Relaxed structures: P41212 SiO2(001) on P21/c TaON(100)

1 cell of SiO2(001) on 1 of TaON(100), with [010] along [010]; the film is strained by +4.5% and +1.6% in the plane and −1.4% along its normal. The learned potential PET-MAD placed the film on the substrate, for up to three pairs of terminations. DFT then relaxed up to 6 Å on each side of the interface, with the rest of the substrate held and the rest of the film rigid, and the same atoms of each slab alone.

The strained slab of P41212 SiO2(001) alone (22 O and 11 Si atoms), relaxed in r2SCAN+rVV10:
33
Lattice="5.0313 0 0 0 5.1739 0 0 0 32" pbc="T T F"
O 2.408 1.697 7.187
Si 1.065 1.965 7.829
O 0.396 3.403 8.05
O 0.156 0.857 8.549
Si 0.025 4.533 9.141
O 3.548 4.309 9.656
O 1.027 4.374 10.407
Si 2.552 4.583 10.893
O 2.736 0.934 11.403
O 2.846 3.519 12.075
Si 3.055 2 12.578
O 4.591 1.808 13.035
O 2.075 1.709 13.83
Si 0.538 1.521 14.287
O 0.334 5.165 14.773
O 0.216 2.579 15.469
Si 0.018 4.109 15.957
O 3.513 4.303 16.413
O 0.998 4.401 17.208
Si 2.535 4.587 17.667
O 2.737 0.943 18.154
O 2.858 3.53 18.848
Si 3.055 2 19.336
O 4.591 1.808 19.793
O 2.079 1.714 20.594
Si 0.537 1.571 21.055
O 0.311 0.065 21.596
O 0.25 2.655 22.213
Si 0.049 4.151 22.764
O 3.55 4.264 23.275
O 1.077 4.469 23.974
Si 2.526 5.129 24.157
O 2.852 1.229 24.905

The interface (16 N, 38 O, 11 Si and 16 Ta atoms), relaxed in r2SCAN+rVV10:
81
Lattice="5.0313 0 0 0 5.1739 0 0 0 51.2" pbc="T T F"
O 1.169 0.209 6.697
O 1.349 2.797 6.696
Ta 2.157 1.401 7.838
Ta 0.357 3.987 7.841
N 3.767 0.172 8.429
N 3.779 2.757 8.431
N 1.295 0.059 9.183
N 1.22 2.645 9.184
Ta 4.754 1.399 9.798
Ta 2.793 3.986 9.796
O 3.395 2.288 10.924
O 4.152 4.875 10.923
O 0.858 1.373 11.577
O 1.659 3.96 11.575
Ta 2.291 2.242 12.681
Ta 0.225 4.829 12.681
N 3.742 0.995 13.412
N 3.805 3.582 13.412
N 1.29 0.886 13.971
N 1.226 3.473 13.971
Ta 4.807 2.226 14.702
Ta 2.74 4.813 14.702
O 4.168 0.496 15.826
O 3.379 3.083 15.826
O 0.864 2.208 16.444
O 1.652 4.795 16.444
Ta 0.225 0.478 17.569
Ta 2.291 3.065 17.569
N 3.742 1.818 18.3
N 3.805 4.405 18.3
N 1.29 1.709 18.859
N 1.226 4.296 18.859
Ta 2.74 0.463 19.59
Ta 4.807 3.049 19.59
O 4.178 1.303 20.706
O 3.38 3.914 20.713
O 1.659 0.448 21.336
O 0.872 3.023 21.338
Ta 0.223 1.291 22.453
Ta 2.258 3.904 22.463
N 3.724 2.633 23.094
N 3.818 0.036 23.212
N 1.207 5.137 23.741
N 1.241 2.552 23.813
Ta 2.789 1.359 24.382
Ta 4.773 3.86 24.561
O 3.892 2.266 25.588
O 3.206 4.812 25.617
O 0.735 4.142 26.208
Si 2.135 4.589 26.854
O 2.058 0.907 27.473
O 2.558 3.494 27.951
Si 2.066 2.084 28.582
O 0.555 2.178 29.135
O 3.064 1.77 29.805
Si 4.59 1.756 30.331
O 4.857 0.243 30.831
O 4.801 2.829 31.523
Si 0.059 4.34 32.017
O 1.596 4.531 32.474
O 4.111 4.631 33.269
Si 2.573 4.819 33.726
O 2.37 1.174 34.212
O 2.252 3.761 34.907
Si 2.054 2.23 35.395
O 0.517 2.036 35.852
O 3.033 1.939 36.647
Si 4.571 1.752 37.106
O 4.773 0.223 37.593
O 4.894 2.809 38.287
Si 0.059 4.34 38.775
O 1.596 4.531 39.232
O 4.111 4.593 40.036
Si 2.571 4.732 40.503
O 2.366 1.03 41.117
O 2.242 3.616 41.615
Si 2.079 2.138 42.24
O 0.568 1.927 42.775
O 3.13 2.027 43.467
Si 4.554 2.729 43.7
O 4.861 3.975 44.497

The strained slab of P41212 SiO2(001) alone (22 O and 11 Si atoms), relaxed in r2SCAN+rVV10:
33
Lattice="5.0313 0 0 0 5.1739 0 0 0 32" pbc="T T F"
O 0.242 4.537 6.981
Si 1.551 4.701 7.718
O 2.292 0.902 8.083
O 2.358 3.534 8.47
Si 2.067 2.097 9.143
O 0.546 2.038 9.675
O 3.053 1.921 10.407
Si 4.576 1.753 10.903
O 4.778 0.232 11.414
O 4.86 2.819 12.087
Si 0.045 4.337 12.591
O 1.582 4.528 13.048
O 4.097 4.628 13.843
Si 2.56 4.816 14.3
O 2.356 1.171 14.786
O 2.239 3.758 15.481
Si 2.041 2.228 15.969
O 0.504 2.033 16.426
O 3.02 1.936 17.221
Si 4.558 1.75 17.68
O 4.76 0.22 18.167
O 4.881 2.806 18.861
Si 0.045 4.337 19.349
O 1.582 4.528 19.806
O 4.098 4.591 20.61
Si 2.557 4.729 21.077
O 2.353 1.027 21.691
O 2.229 3.614 22.188
Si 2.065 2.135 22.814
O 0.554 1.924 23.349
O 3.117 2.025 24.04
Si 4.541 2.726 24.274
O 4.847 3.972 25.071
